Relaxed point defects in Ac2O3 (P-3m1)

Each is one defect in a periodic cell, named by the atoms that it adds and removes. Nearby atoms may have rearranged, and its site needn't be the most stable one. Unless it was free, the lattice is the bulk crystal's, which may come from another functional.

One O vacancy (Ac20O29, charge +2), loosely relaxed in r2SCAN:
49
Lattice="6.1428 -3.5466 6.3149 8.1905 0 -6.3149 4.0952 7.0932 6.3149" pbc="T T T"
O 8.189 0.026 -6.277
O 10.23 -1.211 -2.262
Ac 12.27 -2.391 -1.618
Ac 10.337 1.109 -1.444
Ac 6.037 1.163 -1.398
O 8.208 0.229 -0.174
O 10.056 3.43 -0.21
O 6.348 3.484 -0.175
O 12.254 -0.004 -0.053
O 4.073 0.093 -0.049
Ac 14.352 -1.187 1.267
Ac 6.111 -1.221 1.553
Ac 10.328 -1.172 1.614
Ac 3.997 2.331 1.594
Ac 8.217 2.382 1.553
Ac 12.37 2.354 1.625
Ac 10.253 6.011 1.638
O 8.229 -2.344 2.161
O 6.122 1.176 2.173
O 10.296 1.179 2.246
O 12.242 4.734 2.249
O 8.209 4.767 2.246
O 12.43 -2.251 2.414
O 14.317 1.006 2.379
O 1.887 1.256 2.381
O 6.145 -1.193 4.047
O 16.417 2.368 4.022
O 10.224 -1.166 4.075
O 4.11 2.34 4.057
O 8.229 2.363 4.09
O 12.316 2.434 4.113
O 6.109 5.891 4.061
O 10.201 5.928 4.135
Ac 8.202 -2.382 4.698
Ac 6.181 1.203 4.679
Ac 10.287 1.207 4.766
Ac 4.067 4.693 4.751
Ac 8.171 4.709 4.769
Ac 12.264 4.778 4.795
Ac 14.368 1.309 4.871
O 8.144 -0.038 6.336
O 10.226 3.529 6.343
O 14.464 3.501 6.287
O 6.1 3.467 6.373
Ac 8.175 2.323 7.859
Ac 12.272 2.366 7.88
Ac 6.08 5.935 7.886
O 10.254 1.138 8.518
O 8.158 4.737 8.498

One O vacancy (Ac20O29), relaxed in r2SCAN:
49
Lattice="6.1428 -3.5466 6.3149 8.1905 0 -6.3149 4.0952 7.0932 6.3149" pbc="T T T"
O 8.197 -0.004 -6.29
O 10.245 -1.17 -2.233
Ac 12.291 -2.361 -1.55
Ac 6.073 1.153 -1.549
Ac 10.306 1.162 -1.549
O 4.08 0.033 0.006
O 12.275 0.015 0.02
O 10.325 3.586 0.034
O 8.199 -0.102 0.05
Ac 6.154 -1.188 1.548
Ac 14.331 -1.176 1.491
Ac 4.095 2.38 1.549
Ac 8.194 2.36 1.507
Ac 10.231 -1.177 1.558
Ac 12.291 2.369 1.562
Ac 10.249 5.91 1.561
O 6.149 1.186 2.223
O 10.236 1.19 2.229
O 8.193 4.715 2.235
O 8.191 -2.387 2.26
O 12.313 -2.349 2.295
O 2.017 1.203 2.289
O 14.335 1.155 2.307
O 12.304 4.737 2.27
O 8.19 2.365 4.046
O 6.15 -1.185 4.06
O 10.225 -1.176 4.07
O 4.108 2.364 4.068
O 12.287 2.374 4.087
O 16.387 2.374 4.083
O 6.149 5.897 4.087
O 10.237 5.905 4.086
Ac 6.161 1.186 4.749
Ac 8.189 -2.379 4.766
Ac 10.241 1.192 4.767
Ac 14.338 1.261 4.773
Ac 4.091 4.72 4.789
Ac 8.191 4.706 4.764
Ac 12.292 4.747 4.787
O 8.18 0.032 6.336
O 6.154 3.513 6.32
O 10.214 3.534 6.319
O 14.383 3.536 6.321
O 12.187 0.038 6.357
Ac 12.274 2.34 7.877
Ac 8.185 2.36 7.873
Ac 6.139 5.926 7.879
O 10.227 1.191 8.592
O 8.18 4.733 8.564

One O vacancy (Ac20O29, charge -2, atomic moments summing to 0.7 μB), relaxed in r2SCAN:
49
Lattice="6.1428 -3.5466 6.3149 8.1905 0 -6.3149 4.0952 7.0932 6.3149" pbc="T T T"
O 10.288 -1.182 -2.231
Ac 6.141 1.165 -1.622
Ac 10.236 1.208 -1.625
Ac 12.301 -2.349 -1.514
O 4.112 -0.031 -0.017
O 12.26 0.016 0.022
O 10.291 3.566 0.05
O 8.146 -0.069 0.062
Ac 6.146 -1.175 1.547
Ac 8.162 2.377 1.496
Ac 10.27 5.892 1.544
Ac 10.237 -1.163 1.556
Ac 14.334 -1.171 1.612
Ac 12.25 2.321 1.553
Ac 4.097 2.406 1.557
O 12.218 -2.413 2.179
O 2.124 1.139 2.161
O 10.17 1.201 2.231
O 14.34 1.279 2.175
O 8.186 4.725 2.234
O 12.305 4.684 2.237
O 8.18 -2.365 2.275
O 6.144 1.185 2.253
O 6.154 -1.177 4.085
O 10.196 -1.213 4.078
O 4.149 2.333 4.077
O 8.205 2.359 4.068
O 12.284 2.421 4.085
O 16.381 2.42 4.088
O 6.142 5.913 4.074
O 10.195 5.879 4.056
Ac 10.276 1.16 4.741
Ac 14.329 1.195 4.695
Ac 12.29 4.793 4.742
Ac 8.183 -2.383 4.796
Ac 6.176 1.185 4.791
Ac 4.066 4.705 4.759
Ac 8.17 4.713 4.767
O 8.253 0.041 6.313
O 6.16 3.553 6.251
O 10.242 3.565 6.335
O 14.321 3.558 6.311
O 4.101 7.031 6.304
O 12.221 0.053 6.385
Ac 12.307 2.382 7.846
Ac 8.224 2.351 7.883
Ac 6.129 5.902 7.873
O 10.283 1.222 8.578
O 8.195 4.73 8.57

One O vacancy (Ac20O29, charge -4, atomic moments summing to 0.8 μB), loosely relaxed in r2SCAN:
49
Lattice="6.1428 -3.5466 6.3149 8.1905 0 -6.3149 4.0952 7.0932 6.3149" pbc="T T T"
O 10.287 -1.187 -2.259
Ac 10.177 1.253 -1.662
Ac 6.207 1.192 -1.629
Ac 12.285 -2.324 -1.497
O 4.096 -0.134 -0.034
O 12.173 0.049 0.009
O 10.317 3.589 0.039
O 12.276 6.92 -0.035
O 8.124 -0.137 0.079
Ac 8.136 2.382 1.494
Ac 10.284 5.908 1.536
Ac 6.142 -1.179 1.56
Ac 10.241 -1.161 1.571
Ac 14.371 -1.156 1.627
Ac 12.212 2.311 1.551
Ac 4.061 2.449 1.595
O 2.137 1.076 2.039
O 14.299 1.309 2.062
O 12.231 -2.408 2.173
O 10.127 1.217 2.248
O 8.194 4.726 2.214
O 12.282 4.668 2.239
O 8.17 -2.353 2.32
O 6.14 1.184 2.263
O 10.195 5.88 4.044
O 6.162 -1.176 4.101
O 10.198 -1.235 4.119
O 4.19 2.309 4.1
O 8.198 2.362 4.098
O 12.307 2.418 4.1
O 16.335 2.458 4.125
O 6.161 5.919 4.061
Ac 14.344 1.051 4.659
Ac 4.03 4.697 4.738
Ac 12.297 4.794 4.736
Ac 8.186 -2.405 4.824
Ac 6.177 1.183 4.821
Ac 10.292 1.153 4.753
Ac 8.172 4.724 4.769
O 6.159 3.574 6.239
O 8.346 0.082 6.309
O 10.283 3.592 6.334
O 12.197 0.072 6.39
O 14.304 3.727 6.388
Ac 12.336 2.418 7.829
Ac 8.23 2.31 7.925
Ac 6.131 5.849 7.857
O 10.347 1.279 8.568
O 8.214 4.71 8.582

One O vacancy (Ac20O29, charge -3, atomic moments summing to 1.1 μB), relaxed in r2SCAN:
49
Lattice="6.1428 -3.5466 6.3149 8.1905 0 -6.3149 4.0952 7.0932 6.3149" pbc="T T T"
O 10.298 -1.177 -2.236
Ac 6.227 1.207 -1.639
Ac 10.184 1.236 -1.633
Ac 12.293 -2.345 -1.508
O 4.051 -0.096 0.008
O 12.235 0.028 0.023
O 12.285 6.961 -0.029
O 8.149 -0.125 0.074
O 10.341 3.589 0.054
Ac 6.143 -1.178 1.545
Ac 8.158 2.381 1.493
Ac 10.281 5.891 1.546
Ac 10.235 -1.171 1.56
Ac 14.329 -1.171 1.593
Ac 12.245 2.317 1.556
Ac 4.09 2.416 1.556
O 12.23 -2.413 2.146
O 2.118 1.146 2.119
O 14.343 1.273 2.129
O 6.147 1.186 2.247
O 10.155 1.212 2.235
O 8.187 4.726 2.224
O 12.305 4.673 2.247
O 8.17 -2.364 2.299
O 6.155 -1.176 4.082
O 10.205 -1.233 4.098
O 4.153 2.324 4.073
O 8.196 2.364 4.089
O 12.299 2.42 4.098
O 16.355 2.421 4.096
O 6.145 5.911 4.06
O 10.192 5.886 4.062
Ac 10.283 1.15 4.743
Ac 14.323 1.105 4.681
Ac 12.302 4.8 4.742
Ac 8.189 -2.395 4.802
Ac 6.166 1.182 4.797
Ac 4.052 4.703 4.757
Ac 8.169 4.729 4.768
O 8.32 0.068 6.308
O 6.157 3.557 6.253
O 12.194 0.082 6.387
O 10.25 3.582 6.352
O 14.304 3.648 6.356
Ac 12.311 2.398 7.835
Ac 8.226 2.351 7.886
Ac 6.131 5.899 7.874
O 10.29 1.235 8.579
O 8.198 4.722 8.582

One O vacancy (Ac20O29, charge -1, atomic moments summing to 0.4 μB), relaxed in r2SCAN:
49
Lattice="6.1428 -3.5466 6.3149 8.1905 0 -6.3149 4.0952 7.0932 6.3149" pbc="T T T"
O 10.261 -1.165 -2.227
Ac 6.097 1.21 -1.606
Ac 12.289 -2.383 -1.53
Ac 10.317 1.17 -1.541
O 4.055 0.016 0.049
O 12.277 0.019 0.035
O 10.313 3.534 0.016
O 12.291 7.048 0.002
O 8.192 -0.075 0.071
Ac 6.151 -1.169 1.545
Ac 4.088 2.376 1.543
Ac 8.172 2.361 1.51
Ac 10.247 5.864 1.537
Ac 10.252 -1.164 1.591
Ac 14.28 -1.151 1.557
Ac 12.292 2.322 1.595
O 12.275 -2.46 2.217
O 6.141 1.189 2.248
O 10.183 1.212 2.227
O 14.417 1.23 2.241
O 8.186 4.714 2.242
O 8.179 -2.372 2.271
O 2.016 1.21 2.288
O 12.314 4.722 2.252
O 6.129 -1.179 4.07
O 10.159 -1.216 4.09
O 4.122 2.355 4.066
O 8.206 2.364 4.067
O 12.284 2.449 4.099
O 16.392 2.363 4.089
O 6.153 5.901 4.083
O 10.229 5.916 4.078
Ac 10.288 1.159 4.736
Ac 14.294 1.218 4.725
Ac 8.156 -2.38 4.791
Ac 6.179 1.187 4.775
Ac 4.1 4.708 4.79
Ac 8.193 4.714 4.764
Ac 12.292 4.776 4.792
O 8.218 0.032 6.324
O 6.17 3.538 6.282
O 14.331 3.533 6.306
O 10.239 3.566 6.341
O 12.216 0.034 6.373
Ac 8.232 2.375 7.86
Ac 12.29 2.364 7.869
Ac 6.142 5.93 7.883
O 10.25 1.185 8.589
O 8.182 4.737 8.58

One O vacancy (Ac20O29, charge +1, atomic moments summing to 0.3 μB), relaxed in r2SCAN:
49
Lattice="6.1428 -3.5466 6.3149 8.1905 0 -6.3149 4.0952 7.0932 6.3149" pbc="T T T"
O 10.242 -1.189 -2.258
Ac 12.285 -2.375 -1.59
Ac 10.308 1.143 -1.508
Ac 6.093 1.169 -1.493
O 8.219 0.075 -0.06
O 6.226 3.523 -0.072
O 10.188 3.518 -0.074
O 14.332 -3.52 0.029
O 12.246 0.011 -0.048
O 4.116 0.064 -0.033
Ac 14.355 -1.191 1.404
Ac 6.146 -1.193 1.543
Ac 10.28 -1.164 1.572
Ac 4.068 2.35 1.559
Ac 8.207 2.371 1.554
Ac 12.328 2.363 1.574
Ac 10.243 5.95 1.58
O 8.223 -2.359 2.205
O 6.143 1.182 2.22
O 12.353 -2.311 2.317
O 14.334 1.1 2.304
O 1.986 1.209 2.304
O 10.269 1.187 2.253
O 8.202 4.74 2.258
O 12.272 4.732 2.25
O 6.152 -1.192 4.049
O 16.398 2.364 4.039
O 10.245 -1.172 4.07
O 4.103 2.355 4.058
O 8.207 2.363 4.089
O 12.314 2.391 4.088
O 6.135 5.902 4.071
O 10.232 5.927 4.099
Ac 8.207 -2.371 4.734
Ac 6.158 1.185 4.728
Ac 10.268 1.2 4.767
Ac 14.357 1.252 4.808
Ac 4.088 4.709 4.76
Ac 8.193 4.722 4.772
Ac 12.283 4.75 4.779
O 8.156 -0.034 6.335
O 6.116 3.51 6.342
O 10.25 3.543 6.314
O 14.414 3.496 6.291
Ac 8.185 2.345 7.852
Ac 12.29 2.359 7.868
Ac 6.115 5.916 7.866
O 10.249 1.167 8.536
O 8.182 4.733 8.518
